Relaxed structures: C2/c ZnSiO3(100) on Cmc21 Ge2ON2(010)

1 cell of ZnSiO3(100) on 1 of Ge2ON2(010), with [001] along [001]; the film is strained by +2.1% and −3.3% in the plane and +0.8% along its normal. The learned potential PET-MAD placed the film on the substrate, for up to three pairs of terminations. DFT then relaxed up to 6 Å on each side of the interface, with the rest of the substrate held and the rest of the film rigid, and the same atoms of each slab alone.

The interface (28 Ge, 28 N, 62 O, 16 Si and 16 Zn atoms), relaxed in r2SCAN+rVV10:
150
Lattice="5.1091 0 0 0 9.3015 0 0 0 50.4" pbc="T T F"
O 0.582 4.654 6.687
N 3.266 2.849 6.752
N 3.267 6.454 6.752
Ge 4.915 3.132 7.105
Ge 4.918 6.178 7.101
O 2.805 0.001 7.463
Ge 2.592 1.68 7.942
Ge 2.595 7.623 7.942
N 0.803 2.072 8.165
N 0.805 7.232 8.166
N 3.321 1.869 9.651
N 3.323 7.434 9.652
Ge 0.008 1.625 9.78
Ge 0.01 7.679 9.78
O 0.497 0.002 10.217
O 2.974 4.651 10.324
Ge 2.573 3.017 10.862
Ge 2.573 6.285 10.862
N 0.778 2.733 11.017
N 0.779 6.571 11.017
N 3.332 2.742 12.503
N 3.332 6.56 12.503
Ge 0.016 3.03 12.651
Ge 0.016 6.272 12.651
O 3.016 0 13.211
O 0.462 4.651 13.176
Ge 2.571 1.621 13.736
Ge 2.571 7.68 13.736
N 0.777 1.909 13.884
N 0.777 7.392 13.884
N 3.332 1.909 15.377
N 3.332 7.392 15.377
Ge 0.016 1.621 15.524
Ge 0.016 7.68 15.524
O 0.462 0 16.049
O 3.016 4.651 16.085
Ge 2.571 3.03 16.61
Ge 2.571 6.272 16.61
N 0.777 2.742 16.757
N 0.777 6.56 16.757
N 3.332 2.742 18.25
N 3.332 6.56 18.25
Ge 0.016 3.03 18.398
Ge 0.016 6.272 18.398
O 0.462 4.651 18.922
O 3.016 0 18.958
Ge 2.571 1.621 19.483
Ge 2.571 7.68 19.483
N 0.777 1.909 19.63
N 0.777 7.392 19.63
N 3.331 1.913 21.127
N 3.315 7.388 21.142
Ge 0.02 1.641 21.269
Ge 0.003 7.689 21.254
O 0.424 0.005 21.824
O 3.079 4.644 21.938
N 0.762 2.837 22.426
Ge 2.573 3.013 22.388
Ge 2.546 6.258 22.376
N 0.741 6.484 22.411
N 3.362 2.658 24.024
Ge 0.05 2.995 24.127
Ge 5.102 6.217 24.053
N 3.295 6.527 24.063
O 0.471 4.638 24.65
O 3.113 9.194 25.023
N 0.783 1.748 25.161
N 0.685 7.479 25.168
Ge 2.529 1.627 25.297
Ge 2.475 7.548 25.355
Zn 5.054 0.098 25.485
O 3.284 1.694 26.891
Zn 5.075 7.133 26.958
O 3.08 7.218 27.064
O 0.504 9.037 27.309
O 1.721 3.616 27.44
O 4.279 4.036 27.492
Si 3.122 2.975 27.895
O 0.881 6.022 28.077
Si 0.57 4.46 28.175
Si 2.848 7.257 28.796
Si 0.383 9.03 28.903
O 4.131 8.206 29.245
O 1.649 8.131 29.415
O 3.118 2.632 29.476
O 3.154 5.87 29.563
O 0.549 1.126 29.658
O 0.505 4.149 29.772
Zn 2.15 1.286 30.683
Zn 4.685 2.55 30.738
Zn 4.682 5.779 30.703
Zn 2.117 4.476 30.82
O 3.667 1.077 31.826
O 1.103 5.973 31.828
O 1.247 2.694 31.866
O 3.767 4.338 31.854
O 2.939 7.869 32.043
O 0.385 8.478 32.043
Si 1.475 7.37 32.541
Si 4.029 8.977 32.54
Si 1.212 2.721 33.484
Si 3.767 4.326 33.483
O 4.854 3.214 33.98
O 2.3 3.833 33.98
O 1.54 1.304 34.173
O 4.095 5.741 34.176
O 1.447 7.362 34.174
O 4.001 8.985 34.172
Zn 3.057 1.113 35.296
Zn 0.502 5.934 35.3
Zn 3.057 7.199 35.297
Zn 0.502 9.149 35.298
O 4.573 1.304 36.42
O 2.018 5.743 36.422
O 4.666 7.364 36.423
O 2.111 8.986 36.423
O 1.254 3.218 36.614
O 3.809 3.828 36.614
Si 4.899 2.72 37.113
Si 2.344 4.326 37.111
Si 4.636 7.372 38.056
Si 2.082 8.977 38.055
O 3.169 7.865 38.552
O 0.615 8.483 38.552
O 2.41 1.09 38.747
O 4.871 2.711 38.745
O 2.316 4.334 38.743
O 4.964 5.955 38.744
Zn 1.397 2.629 39.821
Zn 3.908 1.297 39.916
Zn 3.927 4.531 39.886
Zn 1.354 5.808 39.897
O 2.932 6.006 40.891
O 0.368 1.042 40.997
O 2.951 2.738 41.028
O 0.435 4.347 41.029
O 4.936 7.712 41.095
O 2.385 8.556 41.077
Si 0.873 8.898 41.543
Si 3.387 7.359 41.651
Si 2.92 2.803 42.671
Si 0.349 4.376 42.67
O 1.309 3.035 43.124
O 3.925 4.016 43.097
O 3.432 7.332 43.231
O 0.839 8.958 43.183
Zn 0.147 1.407 43.375
O 3.405 1.492 43.421
O 0.954 5.605 43.434
Zn 0.136 7.216 43.711

The strained slab of C2/c ZnSiO3(100) alone (48 O, 16 Si and 16 Zn atoms), relaxed in r2SCAN+rVV10:
80
Lattice="5.1091 0 0 0 9.3015 0 0 0 30.24" pbc="T T F"
Zn 2.174 0.001 6.779
Zn 4.728 7.057 6.779
O 3.334 1.335 7.038
O 0.781 5.729 7.059
O 2.916 7.487 7.117
O 0.363 8.87 7.12
O 1.533 3.217 7.201
O 4.088 3.845 7.202
Si 3.001 2.753 7.692
Si 0.446 4.304 7.698
Si 2.769 7.364 8.758
Si 0.216 8.988 8.761
O 3.047 2.746 9.347
O 1.297 7.833 9.256
O 3.851 8.519 9.255
O 0.634 1.095 9.383
O 0.491 4.301 9.353
O 3.188 5.956 9.382
Zn 4.694 2.599 10.45
Zn 2.16 1.315 10.502
Zn 2.139 4.449 10.451
Zn 4.713 5.735 10.503
O 3.683 1.098 11.607
O 1.201 2.718 11.607
O 3.755 4.329 11.606
O 1.127 5.947 11.608
O 2.913 7.867 11.797
O 0.359 8.477 11.797
Si 1.448 7.369 12.296
Si 4.003 8.976 12.294
Si 1.186 2.72 13.238
Si 3.741 4.325 13.238
O 4.828 3.213 13.735
O 2.274 3.832 13.735
O 1.514 1.303 13.927
O 4.069 5.74 13.931
O 1.421 7.361 13.928
O 3.975 8.984 13.926
Zn 3.031 1.112 15.05
Zn 0.475 5.933 15.054
Zn 3.031 7.198 15.052
Zn 0.475 9.148 15.053
O 4.547 1.303 16.174
O 1.992 5.742 16.177
O 4.64 7.363 16.177
O 2.085 8.985 16.177
O 1.228 3.217 16.369
O 3.782 3.827 16.369
Si 4.872 2.719 16.867
Si 2.318 4.325 16.866
Si 4.61 7.371 17.81
Si 2.055 8.976 17.809
O 3.143 7.864 18.306
O 0.588 8.482 18.306
O 2.384 1.089 18.502
O 4.844 2.71 18.499
O 2.289 4.333 18.497
O 4.938 5.954 18.498
Zn 1.371 2.628 19.576
Zn 3.901 4.53 19.641
Zn 3.881 1.296 19.671
Zn 1.328 5.807 19.651
O 2.906 6.005 20.645
O 0.342 1.041 20.751
O 2.924 2.737 20.782
O 0.408 4.346 20.783
O 4.909 7.711 20.849
O 2.359 8.555 20.832
Si 0.847 8.897 21.298
Si 3.361 7.358 21.405
Si 2.894 2.802 22.425
Si 0.323 4.375 22.424
O 1.283 3.034 22.879
O 3.899 4.015 22.851
O 0.813 8.957 22.938
O 3.405 7.331 22.986
Zn 0.121 1.406 23.129
O 3.379 1.491 23.176
O 0.927 5.604 23.188
Zn 0.109 7.215 23.465

The interface (28 Ge, 28 N, 62 O, 16 Si and 16 Zn atoms), relaxed in r2SCAN+rVV10:
150
Lattice="5.1091 0 0 0 9.3015 0 0 0 51.2" pbc="T T F"
O 3.156 0.003 6.589
N 0.742 1.792 7.222
N 0.745 7.508 7.225
Ge 2.404 1.405 7.383
Ge 2.405 7.902 7.382
N 3.365 1.955 8.766
N 3.366 7.345 8.763
Ge 0.056 1.617 8.884
Ge 0.057 7.69 8.885
O 3.008 4.651 9.47
O 0.296 0.002 9.592
Ge 2.566 3.051 10.018
Ge 2.565 6.25 10.017
N 0.783 2.75 10.143
N 0.782 6.555 10.143
N 3.338 2.751 11.641
N 3.337 6.552 11.639
Ge 0.023 3.03 11.78
Ge 0.021 6.271 11.78
O 3.016 0 12.337
O 0.462 4.651 12.301
Ge 2.571 1.621 12.862
Ge 2.571 7.68 12.862
N 0.777 1.909 13.009
N 0.777 7.392 13.009
N 3.332 1.909 14.502
N 3.332 7.392 14.502
Ge 0.016 1.621 14.65
Ge 0.016 7.68 14.65
O 0.462 0 15.174
O 3.016 4.651 15.21
Ge 2.571 3.03 15.735
Ge 2.571 6.272 15.735
N 0.777 2.742 15.882
N 0.777 6.56 15.882
N 3.332 2.742 17.376
N 3.332 6.56 17.376
Ge 0.016 3.03 17.523
Ge 0.016 6.272 17.523
O 0.462 4.651 18.048
O 3.016 0 18.084
Ge 2.571 1.621 18.608
Ge 2.571 7.68 18.608
N 0.777 1.909 18.756
N 0.777 7.392 18.756
N 3.332 1.909 20.249
N 3.332 7.392 20.249
Ge 0.016 1.621 20.396
Ge 0.016 7.68 20.396
O 0.462 0 20.921
O 3.016 4.651 20.957
Ge 2.581 3.025 21.495
Ge 2.57 6.269 21.463
N 0.782 6.559 21.614
N 0.794 2.698 21.673
N 3.348 2.747 23.134
N 3.341 6.581 23.083
Ge 0.007 6.256 23.235
Ge 0.022 3.039 23.304
O 2.785 0.035 23.658
O 0.453 4.663 23.77
Ge 2.57 7.708 24.293
Ge 2.578 1.638 24.375
N 0.816 7.276 24.51
N 0.833 2.113 24.669
N 3.361 7.426 25.884
N 3.37 1.844 25.973
Ge 5.07 7.776 26.001
Ge 5.084 1.581 26.188
O 0.741 0.004 26.363
Zn 2.482 7.541 27.536
Zn 2.463 1.722 27.61
O 0.542 7.168 27.673
O 0.476 1.97 28.008
O 2.918 9.205 28.312
O 3.634 5.702 28.355
O 1.157 4.867 28.471
O 3.108 3.068 28.782
Si 0.08 6.035 28.771
Si 2.646 4.541 29.039
Si 0.316 1.85 29.675
Si 2.888 0.119 29.901
O 1.688 1.158 30.242
O 4.306 0.81 30.257
O 0.121 6.471 30.326
O 0.134 3.215 30.525
O 2.719 4.866 30.641
O 2.635 8.018 30.645
Zn 3.673 3.276 31.6
Zn 3.644 6.494 31.605
Zn 1.058 7.751 31.631
Zn 1.139 4.539 31.758
O 2.159 3.076 32.758
O 4.576 4.733 32.76
O 1.992 6.335 32.767
O 4.655 7.954 32.751
O 2.855 0.567 32.95
O 0.301 1.177 32.95
Si 4.32 0.069 33.449
Si 1.765 1.675 33.447
Si 4.582 4.721 34.391
Si 2.028 6.326 34.391
O 0.94 5.214 34.888
O 3.495 5.832 34.888
O 4.348 0.06 35.081
O 1.794 1.684 35.079
O 4.255 3.304 35.08
O 1.699 7.741 35.084
Zn 0.184 1.847 36.205
Zn 2.737 3.113 36.203
Zn 0.184 7.934 36.207
Zn 2.738 9.199 36.204
O 1.129 0.063 37.33
O 3.683 1.685 37.33
O 1.221 3.304 37.327
O 3.776 7.743 37.33
O 4.541 5.218 37.522
O 1.986 5.828 37.522
Si 0.896 4.72 38.02
Si 3.451 6.326 38.019
Si 1.159 0.07 38.963
Si 3.713 1.675 38.962
O 2.626 0.564 39.459
O 0.071 1.182 39.459
O 3.385 3.09 39.655
O 0.924 4.711 39.652
O 3.479 6.334 39.65
O 0.831 7.955 39.651
Zn 4.397 4.629 40.729
Zn 1.887 3.297 40.824
Zn 1.867 6.531 40.794
Zn 4.441 7.808 40.804
O 2.863 8.006 41.798
O 0.318 3.042 41.904
O 2.844 4.739 41.935
O 0.251 6.347 41.936
O 0.859 0.411 42.002
O 3.41 1.255 41.984
Si 4.922 1.597 42.451
Si 2.408 0.057 42.558
Si 2.875 4.803 43.578
Si 0.337 6.376 43.577
O 4.485 5.035 44.032
O 1.87 6.016 44.004
O 2.363 0.031 44.139
O 4.955 1.657 44.091
Zn 0.539 3.407 44.282
O 2.389 3.492 44.329
O 4.841 7.605 44.341
Zn 0.55 9.216 44.618
